Relaxed surfaces of Mg2SiO4 (Imma)

Miller indices refer to the conventional cell with roughly a = 5.7 Å, b = 11.4 Å, c = 8.2 Å. A slab's termination, or an adsorbate's site, needn't be the most stable one. Unless it was free, the lattice is the bulk crystal's, which may come from another functional.

A (141) slab (40 Mg, 80 O and 20 Si atoms), relaxed in r2SCAN:
140
Lattice="10.0262 0 0 -1.4689 10.9853 0 0 0 27.5315" pbc="T T F"
O 3.219 10.13 7.436
Mg -0.557 8.84 7.782
O -0.365 4.307 8.133
O 0.602 10.253 8.126
O 2.804 1.913 8.201
O 4.121 4.758 8.321
O 5.143 7.226 8.261
O 0.492 7.431 8.331
O 5.833 10.536 8.295
Mg 1.05 2.942 8.387
Si 4.203 10.687 8.52
Mg 2.201 8.674 8.597
Mg 4.458 2.94 8.665
Mg 6.185 8.627 8.792
Si 2.202 0.62 8.943
Mg 1.145 5.696 8.901
O 7.059 3.542 9.004
Mg 7.614 10.98 9.019
Si 8.369 4.478 9.122
Si 4.341 6.135 9.099
O 0.632 1.188 9.24
O 5.486 1.19 9.239
O 8.113 9.071 9.161
O 2.809 6.774 9.442
O 8.038 6.023 9.509
O 3.767 9.563 9.741
O 1.742 4.002 9.776
Mg 7.199 1.933 10.076
Mg -0.652 7.544 10.061
O 2.927 0.343 10.466
O 9.052 3.63 10.583
O 5.138 5.905 10.609
O 4.105 3.195 10.693
O 0.933 8.778 10.706
O 8.498 0.592 10.775
O 5.952 8.73 10.819
O 0.198 5.944 10.955
Si 2.651 3.83 11.065
Mg 4.686 1.328 11.212
Mg 6.807 6.87 11.189
Si 4.422 9.214 11.193
Mg 0.124 1.696 11.278
Mg 5.836 4.158 11.334
Mg 1.904 7.067 11.257
Mg 7.662 9.652 11.4
Si 0.884 10.147 11.566
Si 9.211 4.88 11.652
O 6.432 2.294 11.835
O 2.662 5.206 11.924
O 3.56 8.053 11.942
O -0.641 10.699 11.871
O 1.891 2.625 12.022
O 7.685 5.286 12.029
O 8.553 7.94 12.019
O 4.377 10.66 11.966
Mg 7.518 0.761 12.586
Mg 4.336 6.222 12.569
O 1.778 10.053 12.948
O -0.142 4.332 13.088
O 4.08 1.727 13.169
O 9.227 1.813 13.184
O 5.287 4.59 13.221
O 0.915 7.32 13.158
O 6.022 7.342 13.167
O 6.854 9.925 13.261
Si -0.611 7.811 13.42
Si 2.569 2.249 13.528
Mg 5.869 2.762 13.729
Mg 1.625 5.392 13.669
Mg 0 0 13.766
Mg 5.013 0 13.766
Mg 2.689 8.223 13.803
Mg 6.932 5.593 13.862
Si 5.988 8.736 14.004
Si 9.168 3.174 14.111
O 1.703 1.061 14.27
O 3.27 6.396 14.311
O -0.67 9.172 14.347
O 2.535 3.644 14.364
O 7.642 3.665 14.373
O 8.699 6.653 14.443
O 4.478 9.258 14.363
O 6.779 0.933 14.583
Mg 1.039 10.224 14.946
Mg 4.221 4.763 14.963
O 0.004 3.045 15.512
O 0.873 5.699 15.503
O 6.667 8.361 15.51
O 4.18 0.326 15.566
O 4.997 2.932 15.589
O 5.895 5.779 15.607
O 9.198 0.286 15.66
O 2.125 8.691 15.697
Si -0.653 6.105 15.88
Si 7.673 0.839 15.966
Mg 0.895 1.333 16.131
Mg 2.722 6.827 16.198
Si 4.135 1.771 16.338
Mg 6.653 3.918 16.275
Mg 1.751 4.115 16.342
Mg 8.433 9.289 16.253
Mg 3.871 9.657 16.32
Si 5.906 7.155 16.466
O 8.36 5.041 16.577
O 2.605 2.255 16.713
O 7.624 2.207 16.826
O 4.453 7.79 16.839
O 0.059 10.393 16.756
O 3.419 5.08 16.922
O -0.495 7.355 16.949
O 5.63 10.643 17.066
Mg 9.209 3.441 17.47
Mg 1.358 9.053 17.455
O 4.79 1.423 17.79
O 6.816 6.984 17.755
O 0.52 4.962 18.022
O 5.748 4.211 18.089
O 3.071 9.796 18.292
O 7.925 9.797 18.291
O 0.444 1.915 18.37
Si 4.216 4.851 18.432
Si 0.188 6.507 18.409
Mg 0.944 0.005 18.512
O 1.499 7.443 18.527
Mg 7.412 5.289 18.63
Si 6.355 10.365 18.588
Mg 2.372 2.358 18.739
Mg 6.356 2.311 18.934
Mg 4.099 8.045 18.866
Si 4.354 0.298 19.012
Mg 7.507 8.044 19.144
O 2.724 0.449 19.236
O 8.065 3.554 19.201
O 4.437 6.228 19.211
O 3.414 3.759 19.27
O 5.753 9.073 19.33
O 7.955 0.732 19.405
O 8.923 6.678 19.398
Mg 9.114 2.146 19.75
O 5.338 0.855 20.095

A (100) slab (32 Mg, 64 O and 16 Si atoms), relaxed in r2SCAN:
112
Lattice="8.248 0 0 0 11.4393 0 0 0 25.7208" pbc="T T F"
Mg 5.236 2.86 7.173
Mg 3.012 8.579 7.173
O 4.047 1.413 7.255
O 4.047 4.307 7.255
O 4.201 7.133 7.255
O 4.201 10.026 7.255
O 6.698 2.86 8.441
O 1.55 8.58 8.441
Si 3.084 1.362 8.495
Si 3.084 4.358 8.495
Si 5.164 7.082 8.495
Si 5.164 10.077 8.495
O 1.9 0.236 8.553
O 2.217 2.86 8.553
O 1.9 5.484 8.553
O 6.348 5.956 8.553
O 6.031 8.58 8.553
O 6.348 11.203 8.553
Mg 0 0 8.84
Mg 0 5.72 8.84
Mg 0.314 2.86 8.997
Mg 7.934 8.58 8.997
O 4.005 1.394 9.895
Mg 6.11 1.43 9.86
O 4.005 4.326 9.895
Mg 6.11 4.29 9.86
Mg 2.138 7.149 9.86
O 4.243 7.114 9.895
Mg 2.138 10.01 9.86
O 4.243 10.045 9.895
O 8.244 1.391 10.21
O 8.244 4.329 10.21
O 0.004 7.11 10.21
O 0.004 10.049 10.21
Mg 3.881 2.86 11.345
Mg 4.367 8.579 11.345
Mg 4.124 0 11.378
O 2.016 0.11 11.448
O 5.909 2.86 11.353
O 2.016 5.61 11.448
Mg 4.124 5.72 11.378
O 6.232 5.83 11.448
O 2.339 8.579 11.353
O 6.232 11.329 11.448
Si 0.969 1.357 11.526
O 1.77 2.86 11.453
Si 0.969 4.363 11.526
Si 7.279 7.076 11.526
O 6.478 8.579 11.453
Si 7.279 10.083 11.526
O 4.057 1.409 12.846
O 4.057 4.311 12.846
O 4.191 7.129 12.846
O 4.191 10.03 12.846
O 0.067 1.409 12.875
Mg 6.186 1.479 12.86
Mg 6.186 4.241 12.86
O 0.067 4.31 12.875
O 8.181 7.129 12.875
Mg 2.062 7.198 12.86
Mg 2.062 9.961 12.86
O 8.181 10.03 12.875
Si 3.155 1.357 14.195
Si 3.155 4.363 14.195
Si 5.093 7.076 14.195
Si 5.093 10.083 14.195
Mg 0 0 14.343
O 2.108 0.11 14.273
O 2.354 2.86 14.268
O 2.108 5.61 14.273
Mg 0 5.72 14.343
O 6.14 5.829 14.273
O 5.894 8.579 14.268
O 6.14 11.329 14.273
Mg 0.243 2.86 14.376
O 6.463 2.86 14.368
O 1.785 8.579 14.368
Mg 8.005 8.579 14.376
O 4.128 1.391 15.511
O 4.128 4.329 15.511
O 4.12 7.11 15.511
O 4.12 10.049 15.511
O 0.119 1.394 15.826
O 0.119 4.326 15.826
O 8.129 7.114 15.826
O 8.129 10.045 15.826
Mg 6.262 1.43 15.861
Mg 6.262 4.29 15.861
Mg 1.986 7.149 15.861
Mg 1.986 10.01 15.861
Mg 3.81 2.86 16.723
Mg 4.438 8.579 16.723
Mg 4.124 0 16.881
Mg 4.124 5.72 16.881
O 2.224 0.236 17.168
Si 1.04 1.362 17.226
O 1.907 2.86 17.168
Si 1.04 4.357 17.226
O 2.224 5.484 17.168
O 6.024 5.956 17.168
Si 7.208 7.082 17.226
O 6.341 8.579 17.168
Si 7.208 10.077 17.226
O 6.024 11.203 17.168
O 5.674 2.86 17.28
O 2.574 8.579 17.28
O 0.077 1.413 18.466
Mg 7.136 2.86 18.547
O 0.077 4.306 18.466
O 8.171 7.132 18.466
Mg 1.112 8.579 18.547
O 8.171 10.026 18.466

A (103) slab (40 Mg, 80 O and 20 Si atoms), relaxed in r2SCAN:
140
Lattice="11.0831 0 0 5.1796 9.7983 0 0 0 26.7018" pbc="T T F"
O 10.619 3.182 7.254
Mg 11.115 4.916 7.54
O 4.416 4.387 7.679
O 12.614 9.289 7.724
O 1.738 0.808 7.78
O 9.429 5.774 7.808
Mg 3.401 2.125 7.889
O 5.521 2.131 7.85
O 14.31 6.946 7.856
O 8.149 8.168 8.01
Mg 8.951 3.683 8.119
Mg 10.982 1.569 8.235
Mg 5.749 0.159 8.265
Si 5.588 3.637 8.415
Mg 12.5 7.557 8.423
Si 4.463 7.762 8.409
Si 9.169 7.094 8.72
Si 7.682 9.552 8.749
O 7.123 4.044 8.767
Mg 3.045 5.131 8.774
O 15.478 9.329 8.76
O 5.708 6.969 8.859
O 3.894 0.567 9.045
O 10.576 7.902 8.976
O 2.453 3.241 9.148
O 12.143 5.605 9.057
O 8.978 2 9.204
Mg 8.411 0.11 9.264
Mg 7.184 2.33 9.9
O 6.516 0.585 10.09
O 5.123 3.397 10.146
O 8.48 6.69 10.168
O 6.942 9.236 10.178
O 11.533 1.897 10.27
O 10.043 4.378 10.252
O 13.4 7.909 10.297
Si 1.83 2.721 10.533
Si 11.386 5.248 10.517
O 3.776 5.662 10.572
Mg 6.561 7.272 10.614
Mg 11.025 0.01 10.837
Mg 4.738 1.168 10.785
Mg 8.166 4.87 10.869
Mg 11.448 8.589 10.854
Mg 9.746 2.484 11.035
O 12.461 4.185 11.29
Si 4.873 4.609 11.274
Si 14.393 7.117 11.314
O 11.16 6.578 11.431
O 2.899 1.887 11.456
O 6.274 5.388 11.469
O 4.712 7.922 11.485
O 9.229 0.554 11.584
O 7.77 3.029 11.623
O 9.698 9.189 11.72
Mg 9.229 7.261 12.061
Mg 7.768 9.655 12.074
O 7.319 7.745 12.493
O 4.151 4.118 12.638
O 5.623 1.78 12.711
O 13.707 6.63 12.704
O 0.73 0.569 12.752
O 8.989 5.269 12.765
O 12.31 9.051 12.752
Si 8.532 0.076 12.972
Si 6.999 2.618 13.013
O 10.499 2.978 12.951
Mg 13.248 4.644 13.185
Mg 5.587 8.345 13.341
Mg 3.733 2.249 13.351
Mg 7.059 5.952 13.361
Mg 11.865 7.149 13.351
Mg 10.482 9.653 13.517
Si 11.551 1.881 13.689
Si 10.018 4.423 13.73
O 8.052 1.52 13.75
O 6.737 3.929 13.949
O 11.419 5.246 13.95
O 14.74 9.028 13.937
O 1.844 2.718 13.991
O 10.023 7.667 13.998
O 3.316 0.38 14.063
O 5.328 6.552 14.208
Mg 4.878 4.642 14.628
Mg 14.5 7.036 14.64
O 2.948 5.108 14.981
O 10.78 1.47 15.079
O 9.321 3.945 15.118
O 4.568 2.612 15.245
O 7.935 6.375 15.216
O 6.373 8.909 15.232
O 12.57 7.719 15.27
O 6.089 0.314 15.412
Si 9.337 7.181 15.387
Si 7.773 9.688 15.428
Mg 8.804 2.014 15.667
Mg 12.282 5.708 15.847
Mg 15.563 9.427 15.833
Mg 2.728 3.33 15.917
Mg 7.525 4.489 15.865
Mg 6.085 7.025 16.088
O 8.87 8.635 16.13
Si 5.637 1.778 16.169
Si 12.343 9.049 16.185
O 8.507 0.121 16.45
O 7.017 2.602 16.432
O 10.329 6.389 16.405
O 5.705 5.061 16.524
O 4.167 7.607 16.534
O 2.343 1.102 16.555
O 12.034 3.914 16.612
Mg 11.366 2.169 16.802
Mg 10.139 4.388 17.438
O 9.572 2.499 17.498
O 5.014 1.258 17.553
O 11.587 8.692 17.644
O 3.573 3.932 17.657
O 13.153 6.395 17.726
O 6.939 7.328 17.843
O 0.344 0.455 17.935
O 8.251 4.968 17.942
Mg 9.601 9.166 17.927
Si 4.964 4.746 17.952
Si 14.561 7.203 17.982
Si 1.879 0.861 18.286
Si 8.184 6.535 18.293
Mg 11.229 6.74 18.278
Mg 12.801 4.34 18.436
Mg 7.568 2.93 18.467
Mg 9.599 0.816 18.583
O 4.498 6.129 18.692
Mg 4.066 2.374 18.812
O 9.42 7.351 18.846
O 1.946 2.368 18.852
O 5.728 3.691 18.921
O 14.301 8.523 18.893
O 3.051 0.112 19.023
O 11.115 5.008 18.978
Mg 12.615 9.381 19.161
O 7.931 1.316 19.447

A (001) slab (24 Mg, 48 O and 12 Si atoms), relaxed in r2SCAN:
84
Lattice="5.7004 0 0 0 11.4393 0 0 0 26.692" pbc="T T F"
O 1.498 7.191 7.15
O 4.202 7.191 7.15
O 1.498 10.177 7.257
O 4.202 10.177 7.257
Mg 0 6.162 7.364
Mg 0 9.054 7.376
Si 2.85 7.15 8.035
Si 2.85 10.141 8.052
O 0 2.855 8.802
O 2.85 5.717 8.981
O 2.85 8.567 8.952
Mg 1.366 1.334 9.202
Mg 4.334 1.334 9.202
O 2.85 11.406 9.185
Mg 1.399 4.175 9.313
Mg 4.301 4.175 9.313
O 0 5.774 9.271
O 2.85 2.81 9.388
O 0 11.346 9.448
O 0 8.558 9.516
Si 0 7.087 10.316
Si 0 10.041 10.37
Mg 2.85 8.555 11.008
O 1.369 7.052 11.202
O 4.331 7.052 11.202
O 1.362 4.268 11.341
O 4.338 4.268 11.341
Mg 2.85 5.689 11.277
O 1.373 9.977 11.268
O 4.327 9.977 11.268
Mg 2.85 11.397 11.262
O 1.368 1.404 11.352
O 4.332 1.404 11.352
Mg 2.85 2.791 11.52
Si 0 1.333 12.246
Si 0 4.303 12.262
O 0 2.83 13.084
O 2.85 8.511 13.078
O 0 0.083 13.299
O 0 5.56 13.307
Mg 1.425 7.144 13.346
Mg 4.275 7.144 13.346
Mg 1.425 9.931 13.346
Mg 4.275 9.931 13.346
O 2.85 0.083 13.393
O 2.85 5.56 13.385
O 2.85 2.83 13.608
O 0 8.511 13.614
Si 2.85 1.333 14.446
Si 2.85 4.303 14.43
Mg 0 2.791 15.172
O 1.482 1.404 15.34
O 4.218 1.404 15.34
O 1.488 4.268 15.35
O 4.213 4.268 15.35
Mg 0 5.689 15.415
O 1.477 9.977 15.424
O 4.224 9.977 15.424
Mg 0 11.397 15.43
O 1.481 7.052 15.49
O 4.219 7.052 15.49
Mg 0 8.555 15.684
Si 2.85 10.041 16.322
Si 2.85 7.087 16.376
O 2.85 8.558 17.175
O 2.85 11.346 17.244
O 0 2.81 17.304
Mg 1.451 4.175 17.379
Mg 4.249 4.175 17.379
O 2.85 5.774 17.421
Mg 1.484 1.334 17.49
Mg 4.217 1.334 17.49
O 0 11.406 17.507
O 0 5.717 17.711
O 0 8.567 17.74
O 2.85 2.855 17.89
Si 0 10.141 18.639
Si 0 7.15 18.657
Mg 2.85 6.162 19.328
Mg 2.85 9.054 19.316
O 1.352 10.177 19.435
O 4.349 10.177 19.435
O 1.352 7.191 19.542
O 4.348 7.191 19.542

A (130) slab (32 Mg, 64 O and 16 Si atoms), relaxed in r2SCAN with the first 42 atoms held:
112
Lattice="8.248 0 0 -4.124 10.2873 0 0 0 27.2437" pbc="T T F"
O 2.331 0.779 11.461
Mg 4.362 0.779 11.461
O 6.457 0.779 11.461
Si 5.088 3.976 11.808
O 0.061 9.02 11.844
Mg -2.062 9.103 11.833
O 4.063 9.124 11.914
O 2.018 7.17 12.16
O -2.018 7.045 12.347
Mg 4.124 7.107 12.253
O 4.185 5.09 12.593
Mg 2.062 5.111 12.674
O -0.061 5.195 12.663
Si 3.16 10.238 12.699
Mg -0.238 3.148 13.046
O 1.793 3.148 13.046
O 5.915 3.148 13.046
O -0.061 1.102 13.429
Mg 2.062 1.185 13.418
Si -0.964 6.345 13.392
O 4.185 1.206 13.499
O 2.106 9.539 13.745
Mg 0 9.476 13.838
O -2.106 9.414 13.931
O -0.061 7.459 14.177
O 4.185 7.564 14.247
Si 5.088 2.32 14.284
Mg 2.062 7.48 14.258
O -1.791 5.517 14.63
O 2.331 5.517 14.63
Mg 4.362 5.517 14.63
O 4.185 3.471 15.014
Mg 2.062 3.554 15.002
Si -3.16 8.714 14.977
O -0.061 3.575 15.083
O 6.142 1.62 15.33
Mg 0 1.558 15.423
O 2.106 1.496 15.516
Mg 2.062 9.85 15.843
O 4.185 9.828 15.762
O -0.061 9.933 15.832
Si -0.964 4.689 15.869
O 0.452 1.933 6.829
Mg 7.822 0.237 7.123
O -3.555 9.025 7.648
O 1.92 10.198 7.603
Mg -1.971 8.042 7.905
O -0.055 8.415 7.882
Si 0.705 2.505 8.269
O -1.627 6.175 8.344
Mg 0.345 6.498 8.295
O 2.226 6.217 8.402
Si 0.876 9.539 8.566
O 0.013 3.92 8.672
Mg 6.162 4.331 8.687
O 4.151 4.341 8.783
O 2.159 2.265 8.983
Mg 4.134 2.4 9.066
O 0.014 1.09 9.252
O 6.071 2.402 9.336
Mg 3.834 8.357 9.301
O 4.077 0.366 9.365
Si 3.125 5.425 9.448
Mg 1.999 0.231 9.504
O 1.763 8.719 9.846
O -2.354 8.607 9.934
O 4.068 6.58 10.234
Si 7.186 1.78 10.279
Mg -2.064 6.669 10.255
O 0.061 6.746 10.379
Mg 0.064 4.732 10.577
O 2.131 4.704 10.631
O 6.178 4.678 10.841
Mg 2.093 2.728 11.052
O -0.097 2.776 11.139
Si 0.986 7.881 11.072
O 4.171 2.801 11.173
Mg -0.336 7.881 16.132
O -2.398 7.86 16.288
O 1.688 7.917 16.284
Si 3.177 0.815 16.516
Mg 1.958 6.002 16.451
O -0.101 5.851 16.646
O 4.085 5.83 16.686
Mg 4.306 3.874 16.884
O 6.274 3.942 16.931
O 4.077 1.94 17.335
O 1.879 4.075 17.39
Mg 6.23 1.925 17.454
Si 4.974 6.977 17.479
O 0.096 1.95 17.701
O 2.405 0.064 17.752
Mg -3.728 9.894 18.043
O 3.949 7.999 18.137
O 2.4 10.224 18.066
Mg 2.022 8.239 18.187
Si 0.674 3.244 18.413
O -2.224 6.291 18.499
Mg -0.267 6.325 18.625
O -0.099 8.333 18.661
Si 2.503 4.705 18.885
O 1.854 6.164 18.919
O 4.041 4.341 18.976
Mg 6.03 4.349 19.013
O -0.28 4.352 19.054
Si -1.14 9.555 19.16
Mg 3.795 2.255 19.335
O 5.795 2.429 19.422
O 1.898 3.248 19.594
Mg 5.837 0.577 19.735
O -2.566 9.331 19.786
O 3.946 0.364 19.93
